Relaxed surfaces of Hf2ReZn (Fm-3m)

Miller indices refer to the conventional cell with roughly a = 6.4 Å. A slab's termination, or an adsorbate's site, needn't be the most stable one. Unless it was free, the lattice is the bulk crystal's, which may come from another functional.

A (111) slab (8 Hf, 4 Re and 4 Zn atoms), relaxed in RPBE:
16
Lattice="4.7009 0 0 0 8.1423 0 0 0 22.6766" pbc="T T F"
Zn 0 2.735 7.71
Hf 2.35 1.212 8.473
Hf 0 5.527 8.51
Re 2.35 4.026 9.414
Re 0 0.032 9.55
Hf 2.35 6.748 10.254
Hf 0 2.739 10.388
Zn 2.35 1.283 11.315
Zn 0 5.502 11.362
Hf 2.35 4.046 12.288
Hf 0 0.037 12.423
Re 2.35 6.753 13.127
Re 0 2.759 13.262
Hf 2.35 1.258 14.167
Hf 0 5.574 14.204
Zn 2.35 4.051 14.967

A (111) slab with Cl added as an adsorbate (1 Cl, 16 Hf, 8 Re and 8 Zn atoms), relaxed in RPBE with the first 18 atoms held:
33
Lattice="4.7009 8.1423 0 -4.7009 8.1423 0 0 0 22.6766" pbc="T T F"
Zn 0 2.735 6.46
Zn 0 10.877 6.46
Hf -2.35 9.354 7.223
Hf 2.35 9.354 7.223
Hf 0 5.527 7.26
Hf 0 13.67 7.26
Re -2.35 12.168 8.164
Re 2.35 12.168 8.164
Re 0 0.032 8.3
Re 0 8.174 8.3
Hf -2.35 6.748 9.004
Hf 2.35 6.748 9.004
Hf 0 2.739 9.138
Hf 0 10.882 9.138
Zn 0 5.502 10.112
Zn -2.35 9.426 10.065
Zn 2.35 9.426 10.065
Zn 0 13.644 10.112
Hf -2.35 12.188 11.012
Hf 2.35 12.173 11.044
Hf -0.002 0.045 11.172
Hf 0.002 8.188 11.172
Re 2.35 6.74 11.84
Re -2.35 6.753 11.87
Re 0.022 2.766 12.005
Re -0.022 10.908 12.005
Hf 0.019 5.577 12.937
Hf -2.35 9.41 12.908
Hf -0.019 13.719 12.937
Hf 2.35 9.303 13.101
Zn -2.35 12.177 13.697
Zn 2.35 12.204 13.687
Cl 2.35 9.122 15.493

A (111) slab with Cl added as an adsorbate (1 Cl, 16 Hf, 8 Re and 8 Zn atoms), relaxed in RPBE with the first 18 atoms held:
33
Lattice="4.7009 8.1423 0 -4.7009 8.1423 0 0 0 22.6766" pbc="T T F"
Zn 0 2.735 6.46
Zn 0 10.877 6.46
Hf -2.35 9.354 7.223
Hf 2.35 9.354 7.223
Hf 0 5.527 7.26
Hf 0 13.67 7.26
Re -2.35 12.168 8.164
Re 2.35 12.168 8.164
Re 0 0.032 8.3
Re 0 8.174 8.3
Hf -2.35 6.748 9.004
Hf 2.35 6.748 9.004
Hf 0 2.739 9.138
Hf 0 10.882 9.138
Zn 0 5.502 10.112
Zn -2.35 9.426 10.065
Zn 2.35 9.426 10.065
Zn 0 13.644 10.112
Hf -2.356 12.193 11.039
Hf 2.357 12.193 11.04
Hf 0.001 0.042 11.146
Hf 0 8.197 11.162
Re -2.353 6.758 11.856
Re 2.353 6.758 11.855
Re 0.001 2.74 12.027
Re 0 10.9 12.023
Hf -2.369 9.362 12.907
Hf 2.372 9.36 12.908
Hf -0.001 13.721 12.93
Hf -0.002 5.705 13.141
Zn -2.36 12.147 13.678
Zn 2.354 12.144 13.68
Cl 0.007 6.023 15.533

A (111) slab with OH added as an adsorbate (1 H, 16 Hf, 1 O, 8 Re and 8 Zn atoms), relaxed in RPBE with the first 18 atoms held:
34
Lattice="4.7009 8.1423 0 -4.7009 8.1423 0 0 0 22.6766" pbc="T T F"
Zn 0 2.735 6.46
Zn 0 10.877 6.46
Hf -2.35 9.354 7.223
Hf 2.35 9.354 7.223
Hf 0 5.527 7.26
Hf 0 13.67 7.26
Re -2.35 12.168 8.164
Re 2.35 12.168 8.164
Re 0 0.032 8.3
Re 0 8.174 8.3
Hf -2.35 6.748 9.004
Hf 2.35 6.748 9.004
Hf 0 2.739 9.138
Hf 0 10.882 9.138
Zn 0 5.502 10.112
Zn -2.35 9.426 10.065
Zn 2.35 9.426 10.065
Zn 0 13.644 10.112
Hf -2.35 12.171 11.043
Hf 2.35 12.188 11.01
Hf 0.002 0.045 11.177
Hf -0.002 8.187 11.177
Re -2.35 6.731 11.84
Re 2.35 6.751 11.876
Re -0.028 2.772 12.005
Re 0.028 10.914 12.005
Hf -0.031 5.571 12.933
Hf 2.35 9.416 12.903
Hf 0.031 13.713 12.933
Hf -2.35 9.322 13.144
Zn 2.35 4.113 13.685
Zn 2.35 12.176 13.71
O -2.35 9.172 15.082
H -2.35 9.448 16.003

A (111) slab with OH added as an adsorbate (1 H, 16 Hf, 1 O, 8 Re and 8 Zn atoms), relaxed in RPBE with the first 18 atoms held:
34
Lattice="4.7009 8.1423 0 -4.7009 8.1423 0 0 0 22.6766" pbc="T T F"
Zn 0 2.735 6.46
Zn 0 10.877 6.46
Hf -2.35 9.354 7.223
Hf 2.35 9.354 7.223
Hf 0 5.527 7.26
Hf 0 13.67 7.26
Re -2.35 12.168 8.164
Re 2.35 12.168 8.164
Re 0 0.032 8.3
Re 0 8.174 8.3
Hf -2.35 6.748 9.004
Hf 2.35 6.748 9.004
Hf 0 2.739 9.138
Hf 0 10.882 9.138
Zn 0 5.502 10.112
Zn -2.35 9.426 10.065
Zn 2.35 9.426 10.065
Zn 0 13.644 10.112
Hf -2.359 12.195 11.039
Hf 2.359 12.194 11.038
Hf 0 0.04 11.141
Hf 0 8.194 11.17
Re -2.359 6.76 11.861
Re 2.361 6.762 11.858
Re -0.001 2.731 12.026
Re 0 10.902 12.022
Hf -2.379 9.368 12.901
Hf 2.378 9.362 12.903
Hf -0.002 13.723 12.93
Hf -0.016 5.723 13.202
Zn -2.342 12.142 13.677
Zn 2.328 12.134 13.679
O -0.001 5.998 15.144
H -0.543 6.222 15.907
